Relaxed structures: I41/amd Mo2N(101) on Fm-3m SnTe(110)

3 cells of Mo2N(101) on 2 of SnTe(110), with [13-1] along [1-1-2]; the film is strained by −0.2% and −0.7% in the plane and +1.0% along its normal. The learned potential PET-MAD placed the film on the substrate, for up to three pairs of terminations. DFT then relaxed up to 6 Å on each side of the interface, with the rest of the substrate held and the rest of the film rigid, and the same atoms of each slab alone.

The interface (48 Mo, 24 N, 20 Sn and 20 Te atoms), relaxed in r2SCAN+rVV10:
112
Lattice="4.4811 6.3372 0 -4.4811 6.3372 0 0 0 50.4" pbc="T T F"
Te -2.244 6.263 7.163
Te 2.237 6.263 7.163
Sn -2.241 3.332 7.259
Sn 2.24 3.332 7.259
Sn -4.479 6.334 9.196
Sn 0.003 6.334 9.196
Te -0.003 3.12 9.27
Te -0.003 9.457 9.27
Sn -2.241 3.169 11.648
Sn 2.241 3.169 11.648
Te -2.24 6.337 11.648
Te 2.24 6.337 11.648
Sn 0 0 13.888
Te 0 3.169 13.888
Sn 0 6.337 13.888
Te 0 9.506 13.888
Sn -2.241 3.169 16.129
Sn 2.24 3.169 16.129
Te -2.24 6.337 16.129
Te 2.24 6.337 16.129
Sn 0 0 18.369
Te 0 3.169 18.369
Sn 0 6.337 18.369
Te 0 9.506 18.369
Sn -2.241 3.169 20.61
Sn 2.241 3.169 20.61
Te -2.24 6.337 20.61
Te 2.24 6.337 20.61
Te 0.036 3.168 22.818
Te -0.015 9.505 22.796
Sn 0.001 0.007 22.918
Sn -0.007 6.328 22.917
Sn -2.228 3.163 24.743
Te -2.266 6.335 25.017
Te 2.212 6.345 25.011
Sn -1.776 9.517 25.91
Te -0.108 3.182 27.177
Te 1.216 9.53 27.883
Sn 2.179 5.531 27.967
Sn -2.296 7.181 27.963
Mo -0.629 1.124 29.13
Mo -0.635 5.245 29.124
Mo -1.128 9.527 29.05
Mo -3.742 5.338 29.702
Mo 0.733 7.376 29.691
Mo 0.793 3.192 29.901
N -1.916 5.265 30.737
N 2.559 7.448 30.73
Mo 2.566 5.336 30.8
Mo -1.922 7.38 30.795
N -1.846 9.525 30.934
Mo -1.878 3.185 30.986
N -0.018 7.414 31.642
N -0.016 11.634 31.656
Mo -0.087 1.079 31.828
N 0.033 3.188 31.82
Mo -0.084 5.296 31.827
Mo 0.02 9.524 31.839
Mo 1.813 3.177 32.846
Mo -2.742 5.292 32.791
Mo 1.731 7.413 32.789
Mo -1.151 3.193 33.627
Mo 3.35 5.28 33.603
Mo -1.128 7.429 33.605
Mo 0.544 1.078 34.475
Mo 0.544 5.303 34.475
Mo 0.544 9.527 34.475
N 0.71 3.191 34.651
N 0.71 7.415 34.651
N 0.71 11.64 34.651
N -2.118 3.177 35.467
N 2.363 5.289 35.467
N -2.118 7.402 35.467
Mo -1.947 5.287 35.635
Mo 2.534 7.399 35.635
Mo -1.947 9.512 35.635
Mo -0.323 3.163 36.517
Mo -0.323 7.388 36.517
Mo -0.323 11.613 36.517
Mo 1.394 5.309 37.383
Mo -3.087 7.421 37.383
Mo 1.394 9.534 37.383
Mo -1.467 5.303 38.261
Mo 3.015 7.415 38.261
Mo -1.466 9.527 38.261
N -1.288 3.188 38.44
N 3.193 5.3 38.44
N -1.288 7.412 38.44
N 0.387 1.07 39.246
N 0.387 5.295 39.246
N 0.387 9.52 39.246
Mo 0.581 3.185 39.398
Mo 0.581 7.41 39.398
Mo 0.581 11.635 39.398
Mo 2.218 5.295 40.311
Mo -2.263 7.408 40.311
Mo 2.218 9.52 40.311
Mo -0.629 1.07 41.18
Mo -0.629 5.295 41.18
Mo -0.629 9.52 41.18
Mo 1.171 3.184 42.022
Mo -3.31 5.296 42.022
Mo 1.171 7.408 42.022
N 1.093 5.299 42.207
N -3.388 7.412 42.207
N 1.093 9.524 42.207
Mo -1.543 3.183 42.841
Mo 2.938 5.296 42.841
Mo -1.543 7.408 42.841
N -1.542 5.292 43.065
N 2.939 7.404 43.065
N -1.542 9.517 43.065

The strained slab of I41/amd Mo2N(101) alone (48 Mo and 24 N atoms), relaxed in r2SCAN+rVV10:
72
Lattice="4.4811 6.3372 0 -4.4811 6.3372 0 0 0 28" pbc="T T F"
Mo -0.37 0.739 7.007
Mo -0.383 4.965 7.01
Mo -0.382 9.188 7.01
Mo 0.584 2.854 7.989
Mo 0.583 7.076 7.99
Mo 0.585 11.298 7.989
N -1.902 4.963 8.205
N 2.582 7.077 8.184
N -1.902 9.19 8.203
Mo 2.138 4.967 8.718
Mo -2.343 7.077 8.717
Mo 2.138 9.186 8.718
Mo -0.483 0.739 9.748
N -0.524 2.851 9.654
N -0.524 7.076 9.656
N -0.524 11.301 9.654
Mo -0.474 4.964 9.751
Mo -0.474 9.188 9.751
Mo 1.294 2.849 10.728
Mo -3.187 4.964 10.728
Mo 1.294 7.075 10.729
Mo -1.651 2.854 11.512
Mo 2.83 4.965 11.512
Mo -1.651 7.078 11.513
Mo 0.057 0.742 12.38
Mo 0.057 4.967 12.38
Mo 0.057 9.191 12.38
N 0.224 2.855 12.556
N 0.223 7.08 12.556
N 0.223 11.304 12.556
N 1.877 4.954 13.372
N -2.604 7.066 13.372
N 1.876 9.178 13.372
Mo -2.433 4.951 13.54
Mo 2.048 7.063 13.54
Mo -2.433 9.176 13.54
Mo -0.809 2.828 14.422
Mo -0.809 7.052 14.422
Mo -0.809 11.277 14.422
Mo 0.908 4.973 15.288
Mo -3.573 7.086 15.288
Mo 0.908 9.198 15.288
Mo -1.953 4.967 16.166
Mo 2.528 7.079 16.166
Mo -1.953 9.191 16.166
N -1.774 2.852 16.345
N 2.707 4.964 16.345
N -1.774 7.077 16.345
N -0.099 0.734 17.151
N -0.099 4.959 17.151
N -0.099 9.184 17.151
Mo 0.094 2.849 17.303
Mo 0.094 7.074 17.303
Mo 0.094 11.299 17.303
Mo 1.731 4.96 18.216
Mo -2.75 7.072 18.216
Mo 1.731 9.184 18.216
Mo -1.115 4.959 19.085
Mo 3.366 7.072 19.085
Mo -1.115 9.184 19.085
Mo 0.685 2.848 19.927
Mo 0.685 7.073 19.927
Mo 0.685 11.297 19.927
N 0.607 4.963 20.112
N -3.874 7.076 20.112
N 0.607 9.188 20.112
Mo 2.451 4.96 20.746
Mo -2.03 7.072 20.746
Mo 2.451 9.185 20.746
N -2.029 4.956 20.97
N 2.453 7.068 20.97
N -2.029 9.181 20.97

The interface (48 Mo, 24 N, 20 Sn and 20 Te atoms), relaxed in r2SCAN+rVV10:
112
Lattice="4.4811 6.3372 0 -4.4811 6.3372 0 0 0 50.4" pbc="T T F"
Te -2.244 6.263 7.213
Te 2.237 6.263 7.213
Sn -2.241 3.332 7.309
Sn 2.24 3.332 7.309
Sn -4.479 6.334 9.246
Sn 0.003 6.334 9.246
Te -0.003 3.12 9.321
Te -0.003 9.457 9.321
Sn -2.241 3.169 11.698
Sn 2.241 3.169 11.698
Te -2.24 6.337 11.698
Te 2.24 6.337 11.698
Sn 0 0 13.939
Te 0 3.169 13.939
Sn 0 6.337 13.939
Te 0 9.506 13.939
Sn -2.241 3.169 16.179
Sn 2.24 3.169 16.179
Te -2.24 6.337 16.179
Te 2.24 6.337 16.179
Sn 0 0 18.42
Te 0 3.169 18.42
Sn 0 6.337 18.42
Te 0 9.506 18.42
Sn -2.241 3.169 20.66
Sn 2.241 3.169 20.66
Te -2.24 6.337 20.66
Te 2.24 6.337 20.66
Te -0.021 3.175 22.89
Sn 0.096 6.344 22.9
Te -0.023 9.508 22.89
Sn -4.452 6.344 22.964
Sn -2.191 3.21 25.063
Te -2.186 6.341 25.062
Te 2.265 6.339 25.136
Sn -2.191 9.483 25.063
Sn -4.268 6.355 27.175
Te -0.092 3.067 27.318
Te -0.086 9.639 27.32
Sn 0.343 6.358 27.958
N 2.342 6.36 28.949
Mo 2.192 4.135 29.163
N -2.252 4.32 29.171
N -2.254 8.402 29.171
Mo 2.192 8.587 29.162
Mo -2.297 6.36 29.309
Mo -0.393 4.225 30.059
Mo 3.995 6.361 30.118
Mo -0.395 8.496 30.06
Mo 1.184 2.12 30.908
Mo 1.231 6.364 30.858
Mo 1.184 10.604 30.909
Mo 2.88 4.249 31.686
Mo 2.881 8.474 31.689
Mo -1.562 6.361 31.779
N -1.464 4.235 31.902
N 3.015 6.362 31.938
N -1.465 8.49 31.903
N 0.18 2.129 32.821
N 0.26 6.359 32.798
N 0.178 10.589 32.821
Mo 0.382 4.25 32.888
Mo 0.383 8.468 32.888
Mo -4.106 6.36 32.954
Mo -2.443 4.252 33.804
Mo 2.076 6.356 33.837
Mo -2.442 8.462 33.805
Mo -0.713 2.142 34.672
Mo -0.713 6.367 34.672
Mo -0.713 10.592 34.672
Mo 0.907 4.248 35.55
Mo -3.574 6.361 35.55
Mo 0.907 8.473 35.55
N 1.073 2.136 35.726
N 1.073 6.361 35.726
N 1.073 10.586 35.726
N 2.726 4.235 36.542
N -1.755 6.347 36.542
N 2.726 8.46 36.542
Mo -1.584 4.232 36.711
Mo 2.897 6.345 36.711
Mo -1.584 8.457 36.711
Mo 0.041 2.109 37.592
Mo 0.04 6.334 37.592
Mo 0.041 10.559 37.592
Mo 1.934 4.239 38.485
Mo -2.547 6.351 38.485
Mo 1.934 8.464 38.485
Mo -0.91 4.233 39.305
Mo 3.571 6.346 39.305
Mo -0.91 8.458 39.305
N -0.744 2.119 39.525
N -0.744 6.344 39.525
N -0.744 10.569 39.525
N 0.908 4.229 40.379
N -3.573 6.342 40.379
N 0.908 8.454 40.379
Mo 1.068 2.118 40.587
Mo 1.068 6.343 40.587
Mo 1.068 10.568 40.587
Mo 2.78 4.225 41.445
Mo -1.701 6.338 41.445
Mo 2.78 8.45 41.445
Mo -0.131 4.228 42.173
Mo 4.35 6.34 42.173
Mo -0.131 8.452 42.173
Mo -2.705 4.23 42.995
Mo 1.776 6.342 42.995
Mo -2.705 8.454 42.995
N 1.555 4.227 43.226
N -2.926 6.339 43.226
N 1.555 8.451 43.226

The strained slab of I41/amd Mo2N(101) alone (48 Mo and 24 N atoms), relaxed in r2SCAN+rVV10:
72
Lattice="4.4811 6.3372 0 -4.4811 6.3372 0 0 0 28" pbc="T T F"
N -1.951 4.267 6.943
N 2.528 6.38 6.942
N -1.952 8.492 6.942
Mo 2.361 4.267 7.128
Mo -2.107 6.378 7.128
Mo 2.369 8.493 7.128
Mo -0.229 4.266 8
Mo 4.246 6.379 8.001
Mo -0.233 8.492 8
Mo 1.288 2.151 8.648
Mo 1.286 6.384 8.65
Mo 1.289 10.608 8.649
Mo -1.48 2.156 9.541
Mo 3 4.267 9.545
Mo -1.479 6.379 9.54
N 3.101 6.381 9.749
N -1.38 8.493 9.75
N -1.379 4.268 9.751
N 0.352 2.152 10.633
N 0.352 6.377 10.633
N 0.351 10.602 10.633
Mo 0.482 4.265 10.784
Mo -3.999 6.378 10.781
Mo 0.482 8.49 10.782
Mo -2.312 4.261 11.681
Mo 2.17 6.373 11.682
Mo -2.312 8.488 11.682
Mo -0.566 2.16 12.536
Mo -0.566 6.385 12.536
Mo -0.566 10.61 12.536
Mo 1.055 4.266 13.413
Mo -3.426 6.378 13.413
Mo 1.055 8.491 13.413
N 1.221 2.154 13.589
N 1.221 6.379 13.589
N 1.221 10.603 13.589
N 2.874 4.253 14.405
N -1.607 6.365 14.405
N 2.874 8.477 14.405
Mo -1.436 4.25 14.574
Mo 3.045 6.363 14.574
Mo -1.436 8.475 14.574
Mo 0.188 2.127 15.456
Mo 0.188 6.351 15.456
Mo 0.188 10.576 15.456
Mo 2.082 4.256 16.348
Mo -2.399 6.369 16.348
Mo 2.082 8.481 16.348
Mo -0.762 4.251 17.168
Mo 3.719 6.363 17.168
Mo -0.763 8.476 17.168
N -0.596 2.137 17.388
N -0.596 6.361 17.388
N -0.596 10.586 17.388
N 1.056 4.247 18.242
N -3.425 6.359 18.242
N 1.056 8.472 18.242
Mo 1.215 2.136 18.45
Mo 1.215 6.361 18.45
Mo 1.215 10.585 18.45
Mo 2.928 4.243 19.308
Mo -1.553 6.355 19.308
Mo 2.928 8.468 19.308
Mo 0.016 4.245 20.036
Mo -4.465 6.358 20.036
Mo 0.016 8.47 20.036
Mo -2.557 4.247 20.858
Mo 1.924 6.36 20.858
Mo -2.557 8.472 20.858
N 1.703 4.244 21.089
N -2.778 6.357 21.089
N 1.703 8.469 21.089

The interface (48 Mo, 24 N, 20 Sn and 20 Te atoms), relaxed in r2SCAN+rVV10:
112
Lattice="4.4811 6.3372 0 -4.4811 6.3372 0 0 0 50.4" pbc="T T F"
Te -2.244 6.263 7.169
Te 2.237 6.263 7.169
Sn -2.241 3.332 7.265
Sn 2.24 3.332 7.265
Sn -4.479 6.334 9.202
Sn 0.003 6.334 9.202
Te -0.003 3.12 9.277
Te -0.003 9.457 9.277
Sn -2.241 3.169 11.654
Sn 2.241 3.169 11.654
Te -2.24 6.337 11.654
Te 2.24 6.337 11.654
Sn 0 0 13.895
Te 0 3.169 13.895
Sn 0 6.337 13.895
Te 0 9.506 13.895
Sn -2.241 3.169 16.135
Sn 2.24 3.169 16.135
Te -2.24 6.337 16.135
Te 2.24 6.337 16.135
Sn 0 0 18.376
Te 0 3.169 18.376
Sn 0 6.337 18.376
Te 0 9.506 18.376
Sn -2.241 3.169 20.616
Sn 2.241 3.169 20.616
Te -2.24 6.337 20.616
Te 2.24 6.337 20.616
Te -0.078 9.531 22.764
Te 0.065 3.2 22.877
Sn -4.37 6.34 22.904
Sn 0.135 6.354 22.926
Te -2.229 6.385 25.037
Sn -2.164 9.502 25.018
Sn 2.239 9.505 24.99
Te 2.251 6.372 25.122
Te -0.196 3.206 27.013
Sn 0.424 6.083 27.522
Sn -3.996 6.573 27.464
Te 0.447 9.676 27.489
N 2.573 7.39 29.343
N -2.086 9.484 29.281
Mo -1.861 3.159 29.367
Mo 2.541 5.218 29.406
N -1.887 5.266 29.368
Mo -1.928 7.418 29.408
N -0.109 3.16 30.338
N -0.088 7.4 30.335
Mo -0.208 9.505 30.3
N -0.086 11.602 30.335
Mo -0.104 1.03 30.385
Mo -0.086 5.288 30.404
Mo 1.681 3.152 31.2
Mo -2.74 5.271 31.206
Mo 1.738 7.39 31.195
Mo 3.214 5.288 32.04
Mo -1.261 7.376 32.047
Mo -1.259 3.165 32.07
Mo 0.441 1.036 33
Mo 0.444 5.285 33.01
Mo 0.424 9.5 33.007
N 0.555 3.162 33.109
N 0.547 7.396 33.089
N 0.542 11.606 33.086
N 2.265 5.274 33.998
N -2.221 7.388 34
N 2.244 9.499 34.006
Mo -2.082 5.278 34.054
Mo 2.403 7.381 34.057
Mo -2.068 9.498 34.076
Mo -0.374 3.144 34.998
Mo -0.374 7.368 34.998
Mo -0.374 11.593 34.998
Mo 1.342 5.289 35.864
Mo -3.139 7.402 35.864
Mo 1.342 9.514 35.864
Mo -1.518 5.283 36.742
Mo 2.963 7.395 36.742
Mo -1.518 9.507 36.742
N -1.352 3.171 36.918
N 3.129 5.283 36.918
N -1.352 7.396 36.918
N 0.301 1.045 37.734
N 0.301 5.269 37.734
N 0.301 9.494 37.734
Mo 0.472 3.155 37.903
Mo 0.472 7.379 37.903
Mo 0.472 11.604 37.903
Mo 2.188 5.268 38.802
Mo -2.293 7.38 38.802
Mo 2.188 9.493 38.802
Mo -0.728 1.042 39.555
Mo -0.728 5.267 39.555
Mo -0.728 9.492 39.555
Mo 1.027 3.156 40.51
Mo -3.454 5.269 40.51
Mo 1.027 7.381 40.51
N 1.06 5.269 40.599
N -3.421 7.382 40.599
N 1.06 9.494 40.599
Mo -1.565 3.153 41.579
Mo 2.916 5.265 41.579
Mo -1.565 7.377 41.579
N -1.99 5.264 42.037
N 2.491 7.377 42.037
N -1.99 9.489 42.037
Mo -0.004 1.048 42.261
Mo -0.004 5.273 42.261
Mo -0.004 9.498 42.261
Mo 0.981 3.157 43.255
Mo -3.5 5.269 43.255
Mo 0.981 7.382 43.255

The strained slab of I41/amd Mo2N(101) alone (48 Mo and 24 N atoms), relaxed in r2SCAN+rVV10:
72
Lattice="4.4811 6.3372 0 -4.4811 6.3372 0 0 0 28" pbc="T T F"
N -2.099 5.3 7.033
N 2.382 7.413 7.033
N -2.099 9.525 7.033
Mo -2.091 3.189 7.222
Mo 2.39 5.301 7.221
Mo -2.091 7.413 7.221
N -0.232 3.187 7.95
N -0.232 7.412 7.95
N -0.232 11.637 7.95
Mo -0.282 1.074 8.073
Mo -0.282 5.299 8.073
Mo -0.282 9.524 8.073
Mo 1.531 3.185 8.918
Mo -2.95 5.298 8.918
Mo 1.531 7.41 8.918
Mo -1.396 3.189 9.793
Mo 3.085 5.301 9.793
Mo -1.396 7.414 9.793
Mo 0.273 1.075 10.7
Mo 0.273 5.3 10.7
Mo 0.273 9.524 10.701
N 0.427 3.189 10.813
N 0.427 7.414 10.813
N 0.427 11.638 10.814
N 2.107 5.299 11.693
N -2.374 7.411 11.693
N 2.107 9.524 11.693
Mo -2.192 5.298 11.77
Mo 2.289 7.411 11.77
Mo -2.192 9.523 11.77
Mo -0.521 3.17 12.711
Mo -0.521 7.394 12.711
Mo -0.521 11.619 12.711
Mo 1.196 5.315 13.577
Mo -3.285 7.428 13.577
Mo 1.196 9.54 13.577
Mo -1.665 5.309 14.455
Mo 2.816 7.421 14.455
Mo -1.665 9.533 14.455
N -1.498 3.197 14.631
N 2.983 5.309 14.631
N -1.498 7.421 14.631
N 0.155 1.071 15.447
N 0.155 5.295 15.447
N 0.155 9.52 15.447
Mo 0.326 3.181 15.615
Mo 0.326 7.405 15.615
Mo 0.326 11.63 15.615
Mo 2.041 5.294 16.514
Mo -2.44 7.406 16.514
Mo 2.041 9.519 16.514
Mo -0.875 5.293 17.268
Mo 3.607 7.406 17.268
Mo -0.874 9.518 17.268
Mo 0.88 3.182 18.223
Mo -3.601 5.295 18.223
Mo 0.88 7.407 18.223
N 0.913 5.295 18.311
N -3.568 7.408 18.311
N 0.913 9.52 18.311
Mo -1.711 3.179 19.291
Mo 2.77 5.291 19.291
Mo -1.712 7.403 19.291
N -2.136 5.29 19.75
N 2.345 7.403 19.75
N -2.136 9.515 19.75
Mo -0.15 1.074 19.973
Mo -0.15 5.299 19.973
Mo -0.15 9.524 19.973
Mo 0.835 3.183 20.967
Mo -3.647 5.295 20.967
Mo 0.835 7.408 20.967
